Relaxed structures: R-3m RbErO2(10-14) on F-43m InP(110)

3 cells of RbErO2(10-14) on 3 of InP(110), with [20-2-1] along [1-1-2]; the film is strained by −0.8% and −4.9% in the plane and +2.5% along its normal. The learned potential PET-MAD placed the film on the substrate, for up to three pairs of terminations. DFT then relaxed up to 6 Å on each side of the interface, with the rest of the substrate held and the rest of the film rigid, and the same atoms of each slab alone.

The interface (24 Er, 33 In, 48 O, 33 P and 24 Rb atoms), relaxed in r2SCAN+rVV10:
162
Lattice="4.162 5.886 0 -8.3241 5.886 0 0 0 57.6" pbc="T T F"
P -2.083 4.235 7.193
P 2.079 4.235 7.193
P -2.083 10.121 7.193
In -4.165 5.468 7.854
In -0.003 5.468 7.854
In -4.165 11.354 7.854
In -2.078 2.93 9.413
In -6.24 8.816 9.413
In -2.078 8.816 9.413
P 0.002 1.466 9.513
P -4.16 7.352 9.513
P 0.002 7.352 9.513
P -2.08 4.383 11.547
P 2.082 4.383 11.547
P -2.08 10.269 11.547
In -4.16 5.865 11.607
In 0.002 5.865 11.607
In -4.16 11.752 11.607
P 0 1.472 13.653
In -2.081 2.943 13.653
In 2.081 2.943 13.653
P -4.162 7.357 13.653
P 0 7.357 13.653
In -2.081 8.829 13.653
In 0 0 15.734
P -6.243 4.414 15.734
P -2.081 4.415 15.734
P 2.081 4.415 15.734
In -4.162 5.886 15.734
In 0 5.886 15.734
P 0 1.472 17.815
In -2.081 2.943 17.815
In 2.081 2.943 17.815
P -4.162 7.357 17.815
P 0 7.357 17.815
In -2.081 8.829 17.815
In 0 0 19.896
P -6.243 4.414 19.896
P -2.081 4.415 19.896
P 2.081 4.415 19.896
In -4.162 5.886 19.896
In 0 5.886 19.896
P 0 1.472 21.977
In -2.081 2.943 21.977
In 2.081 2.943 21.977
P -4.162 7.357 21.977
P 0 7.357 21.977
In -2.081 8.829 21.977
In -4.163 5.866 24.016
In 4.143 5.862 24.027
P -2.08 4.399 24.073
P 2.054 4.395 24.062
In -0.004 5.907 24.11
P -2.081 10.28 24.062
P -4.189 7.436 26.04
P -0.073 1.459 26.128
In -2.015 8.767 26.136
In -2.135 2.987 26.216
In 1.987 2.957 26.186
P 0.03 7.275 26.286
In -4.161 5.574 27.689
In -4.211 11.247 27.681
P -2.053 10.145 28.273
P 2.078 4.124 28.426
P -2.125 4.312 28.393
In 0.026 5.722 28.403
O 0.078 6.263 30.444
Rb -1.221 1.49 30.618
Rb -4.143 3.301 30.859
Rb -6.829 5.352 31.292
O -2.544 8.33 31.342
Er 0.858 4.276 31.514
O 3.001 4.566 31.457
Er -2.076 6.218 31.453
Er -4.702 8.339 31.56
O 1.351 2.184 31.722
O -4.225 6.069 31.7
O -1.4 4.072 31.781
O -1.949 6.268 33.608
O 0.798 4.348 33.67
O -4.747 8.23 33.699
Rb 0.745 7.152 33.771
Er 1.334 2.139 34.01
Er -1.427 4.096 33.99
Er -4.206 6.053 34.001
Rb -2.08 9.03 33.985
Rb 3.449 5.131 34.053
O -0.85 1.967 34.347
O -3.635 3.932 34.335
O -6.398 5.899 34.318
O 1.382 2.207 36.281
O -1.393 4.169 36.281
O -4.167 6.131 36.281
Er -0.83 1.992 36.593
Er -3.605 3.954 36.593
Rb 1.254 4.934 36.592
Er -6.38 5.916 36.593
Rb -1.521 6.896 36.592
Rb -4.296 8.858 36.592
O 3.894 5.699 36.904
O 1.119 7.662 36.904
O -1.655 9.623 36.904
O -0.855 1.986 38.875
O -3.63 3.948 38.875
O -6.404 5.91 38.875
Rb 1.791 2.751 39.186
Rb -0.983 4.713 39.186
Er 3.869 5.696 39.187
Rb -3.758 6.675 39.186
Er 1.095 7.658 39.187
Er -1.68 9.62 39.187
O 1.657 5.479 39.498
O -1.118 7.441 39.498
O -3.892 9.403 39.498
O 3.845 5.689 41.469
O 1.07 7.652 41.469
O -1.704 9.614 41.469
Rb -0.446 2.531 41.78
Rb -3.22 4.493 41.78
Er 1.632 5.475 41.781
Rb -5.995 6.455 41.78
Er -1.142 7.437 41.781
Er -3.917 9.399 41.781
O 2.195 3.296 42.092
O -0.58 5.258 42.092
O -3.355 7.22 42.092
O 1.608 5.469 44.063
O -1.167 7.431 44.063
O -3.941 9.393 44.063
Rb 0.092 0.348 44.374
Rb -2.683 2.31 44.374
Er 2.17 3.293 44.375
Rb -5.457 4.272 44.374
Er -0.605 5.255 44.375
Er -3.379 7.217 44.375
O -0.042 3.076 44.686
O -2.817 5.038 44.686
O -5.592 7 44.686
O 2.198 3.317 46.66
O -0.577 5.279 46.66
O -3.352 7.241 46.66
Er -0.001 3.153 47.032
Er -2.775 5.115 47.032
Er -5.55 7.077 47.032
Rb 2.015 6.004 47.12
Rb -0.76 7.966 47.12
Rb -3.534 9.928 47.12
O 0.516 0.941 47.339
O -2.259 2.903 47.339
O -5.033 4.865 47.339
O -0.01 3.14 49.349
O -2.785 5.102 49.349
O -5.559 7.064 49.349
Er 0.483 0.895 49.515
Er -2.291 2.857 49.515
Er -5.066 4.819 49.515
O 2.464 6.64 49.863
O -0.311 8.602 49.863
O -3.085 10.564 49.863
Rb 2.585 3.868 50.304
Rb -0.189 5.83 50.304
Rb -2.964 7.792 50.304

The strained slab of R-3m RbErO2(10-14) alone (24 Er, 48 O and 24 Rb atoms), relaxed in r2SCAN+rVV10:
96
Lattice="4.162 5.886 0 -8.3241 5.886 0 0 0 33.6" pbc="T T F"
Rb -1.255 1.406 7.194
Rb -4.03 3.369 7.195
Rb -6.804 5.33 7.2
O 3.008 4.493 7.555
O 0.234 6.455 7.554
O -2.541 8.417 7.556
Er 0.84 4.369 7.897
Er -1.935 6.331 7.897
Er -4.709 8.293 7.897
O 1.353 2.153 8.034
O -1.421 4.114 8.034
O -4.196 6.077 8.034
O 0.8 4.313 10.026
O -1.974 6.275 10.026
O -4.749 8.237 10.026
Er 1.327 2.115 10.319
Er -1.448 4.077 10.319
Rb 3.47 5.144 10.271
Er -4.223 6.039 10.319
Rb 0.696 7.106 10.27
Rb -2.079 9.067 10.274
O -0.862 1.963 10.653
O -3.636 3.925 10.653
O -6.411 5.886 10.653
O 1.368 2.192 12.604
O -1.406 4.154 12.604
O -4.181 6.116 12.604
Er -0.844 1.977 12.916
Er -3.619 3.939 12.916
Rb 1.24 4.919 12.916
Er -6.393 5.901 12.916
Rb -1.535 6.881 12.916
Rb -4.309 8.843 12.916
O 3.88 5.685 13.227
O 1.106 7.647 13.227
O -1.669 9.609 13.227
O -0.869 1.971 15.198
O -3.643 3.933 15.198
O -6.418 5.895 15.198
Rb 1.778 2.736 15.51
Rb -0.997 4.699 15.51
Er 3.856 5.681 15.51
Rb -3.772 6.66 15.51
Er 1.081 7.643 15.51
Er -1.694 9.605 15.51
O 1.643 5.464 15.822
O -1.131 7.426 15.822
O -3.906 9.388 15.822
O 3.831 5.675 17.792
O 1.056 7.637 17.792
O -1.718 9.599 17.792
Rb -0.459 2.516 18.104
Rb -3.234 4.478 18.104
Er 1.619 5.46 18.104
Rb -6.009 6.44 18.104
Er -1.156 7.422 18.104
Er -3.931 9.384 18.104
O 2.181 3.281 18.416
O -0.594 5.243 18.416
O -3.368 7.205 18.416
O 1.594 5.454 20.386
O -1.181 7.416 20.386
O -3.955 9.378 20.386
Rb 0.078 0.333 20.698
Rb -2.696 2.295 20.698
Er 2.156 3.278 20.698
Rb -5.471 4.257 20.698
Er -0.618 5.24 20.698
Er -3.393 7.202 20.698
O -0.056 3.061 21.01
O -2.831 5.023 21.01
O -5.605 6.985 21.01
O 2.184 3.302 22.983
O -0.591 5.264 22.983
O -3.365 7.226 22.983
Er -0.014 3.138 23.356
Er -2.789 5.101 23.356
Rb 2.001 5.989 23.444
Er -5.564 7.062 23.356
Rb -0.773 7.951 23.444
Rb -3.548 9.913 23.444
O 0.502 0.926 23.662
O -2.272 2.888 23.662
O -5.047 4.85 23.662
O -0.024 3.125 25.673
O -2.798 5.087 25.673
O -5.573 7.049 25.673
Er 0.47 0.88 25.838
Er -2.305 2.842 25.838
Er -5.08 4.804 25.838
O 2.45 6.625 26.186
O -0.324 8.587 26.186
O -3.099 10.549 26.186
Rb 2.571 3.853 26.627
Rb -0.203 5.815 26.627
Rb -2.978 7.777 26.627
